Relaxed surfaces of BaTiS3 (Cc)

Miller indices refer to the conventional cell with roughly a = 6.8 Å, b = 11.8 Å, c = 5.9 Å, beta = 97.7°. A slab's termination, or an adsorbate's site, needn't be the most stable one. Unless it was free, the lattice is the bulk crystal's, which may come from another functional.

A (110) slab (6 Ba, 18 S and 6 Ti atoms), relaxed in r2SCAN with the first 10 atoms held:
30
Lattice="5.93 0 0 0.4484 6.8015 0 0 0 31.4231" pbc="T T F"
Ba 3.887 0.074 13.776
S 3.852 3.474 13.881
S 0.865 1.63 14.705
S 0.887 5.007 14.762
Ti 2.184 3.189 15.624
Ti 5.149 3.645 15.886
S 3.866 1.821 16.752
S 3.83 5.224 16.77
Ba 0.473 0.009 17.647
S 0.901 3.36 17.636
S 4.364 0.018 7.946
Ba 4.469 3.439 8.331
S 1.315 1.808 8.808
S 1.755 5.166 8.818
Ti 2.622 0.12 9.549
Ti 6.064 6.76 10.014
S 4.284 1.674 10.876
S 4.734 5.144 10.914
S 1.401 0.028 11.681
Ba 1.391 3.394 11.798
Ba 3.394 3.495 19.674
S 2.92 0.13 19.8
S 0.385 5.073 20.529
S 5.859 1.602 20.618
Ti 1.686 6.633 21.525
Ti 4.18 0.22 21.865
S 3.348 5.173 22.605
S 2.917 1.849 22.72
Ba 6.08 3.411 23.15
S 6.351 6.779 23.531

A (010) slab (6 Ba, 18 S and 6 Ti atoms), relaxed in r2SCAN:
30
Lattice="5.93 0 0 0.8968 6.7772 0 0 0 31.7394" pbc="T T F"
S 2.178 6.739 7.901
Ba 1.783 3.413 8.388
S 4.315 1.667 9.047
S 5.193 5.053 9.085
Ti 3.565 6.725 9.639
Ti 5.604 0.023 10.169
S 1.365 1.614 10.883
S 2.264 5.141 10.911
S 4.292 0.025 11.994
Ba 4.788 3.426 12.009
Ba 1.371 0.041 13.849
S 1.749 3.399 13.809
S 4.756 1.717 14.978
S 4.742 5.033 14.979
Ti 3.071 3.38 15.618
Ti 6.036 3.38 16.121
S 1.791 1.717 16.761
S 1.777 5.033 16.76
Ba 4.336 0.041 17.89
S 4.714 3.399 17.931
S 1.327 0.025 19.746
Ba 1.823 3.426 19.73
S 5.229 5.141 20.829
S 4.33 1.614 20.857
Ti 2.639 0.023 21.571
Ti 6.53 6.725 22.1
S 1.35 1.667 22.692
S 2.228 5.053 22.655
Ba 4.748 3.413 23.351
S 5.143 6.739 23.839

A (100) slab (8 Ba, 24 S and 8 Ti atoms), relaxed in r2SCAN with the first 16 atoms held:
40
Lattice="5.93 0 0 0 11.7945 0 0 0 29.2782" pbc="T T F"
Ba 3.887 2.013 12.892
S 0.865 3.825 12.922
Ti 2.184 5.635 12.942
Ti 5.149 6.16 12.942
S 3.83 7.97 12.922
Ba 0.922 9.782 12.892
S 3.866 5.01 14.601
S 0.901 6.785 14.601
S 0.438 0.884 14.677
S 3.403 10.911 14.677
Ti 4.701 0.263 16.33
S 3.382 2.072 16.31
Ba 0.473 3.885 16.28
Ba 3.438 7.91 16.28
S 0.417 9.722 16.31
Ti 1.736 11.532 16.33
S 1.237 0.987 7.978
S 4.202 10.808 7.978
Ti 5.461 0.237 9.475
Ti 2.496 11.557 9.475
S 4.205 2.119 9.573
S 1.24 9.675 9.573
Ba 1.219 3.523 9.83
Ba 4.184 8.271 9.83
S 3.85 5.069 11.225
S 0.885 6.725 11.225
S 1.284 0.799 11.281
S 4.249 10.995 11.281
S 0.45 0.815 18.043
S 2.909 5.126 17.966
S 5.874 6.669 17.966
S 3.415 10.98 18.043
Ba 3.075 2.381 19.399
Ba 0.11 9.413 19.399
S 5.922 3.743 19.645
S 2.957 8.052 19.645
Ti 1.212 5.628 19.765
Ti 4.177 6.166 19.765
S 2.92 4.914 21.257
S 5.885 6.881 21.257

A (130) slab (8 Ba, 24 S and 8 Ti atoms), relaxed in r2SCAN with the first 16 atoms held:
40
Lattice="5.93 0 0 1.3453 11.7525 0 0 0 29.5874" pbc="T T F"
Ti 3.081 5.745 12.876
Ba 1.37 1.979 13.038
S 1.783 7.75 13.038
Ba 5.232 9.861 13.119
S 4.763 3.996 13.168
Ti 6.046 6.008 13.331
S 1.798 4.887 14.704
S 2.21 10.744 14.701
S 3.852 1.001 14.91
S 4.727 6.934 14.886
Ti 3.53 11.635 16.277
S 0.887 1.888 16.439
Ba 1.818 7.869 16.438
Ba 4.335 3.999 16.519
S 5.211 9.886 16.569
Ti 5.149 0.146 16.731
S 4.317 1.04 8.145
S 2.606 10.739 8.095
Ti 2.598 0.119 9.527
S 1.326 2.012 9.715
Ti 6.902 11.648 9.725
S 5.589 9.757 9.782
Ba 4.501 3.537 10.032
Ba 2.429 8.256 9.97
S 1.801 4.946 11.211
S 4.784 6.787 11.445
S 2.727 10.91 11.417
S 4.321 0.887 11.505
S 1.398 5.082 18.101
S 4.364 6.761 18.168
S 2.247 10.854 18.159
S 3.855 0.945 18.371
Ba 1.276 2.396 19.539
Ba 4.614 9.421 19.62
S 1.402 7.956 19.83
S 4.33 3.876 19.853
Ti 2.666 6.079 19.928
Ti 5.626 5.744 19.992
S 1.383 4.879 21.441
S 4.339 6.915 21.478
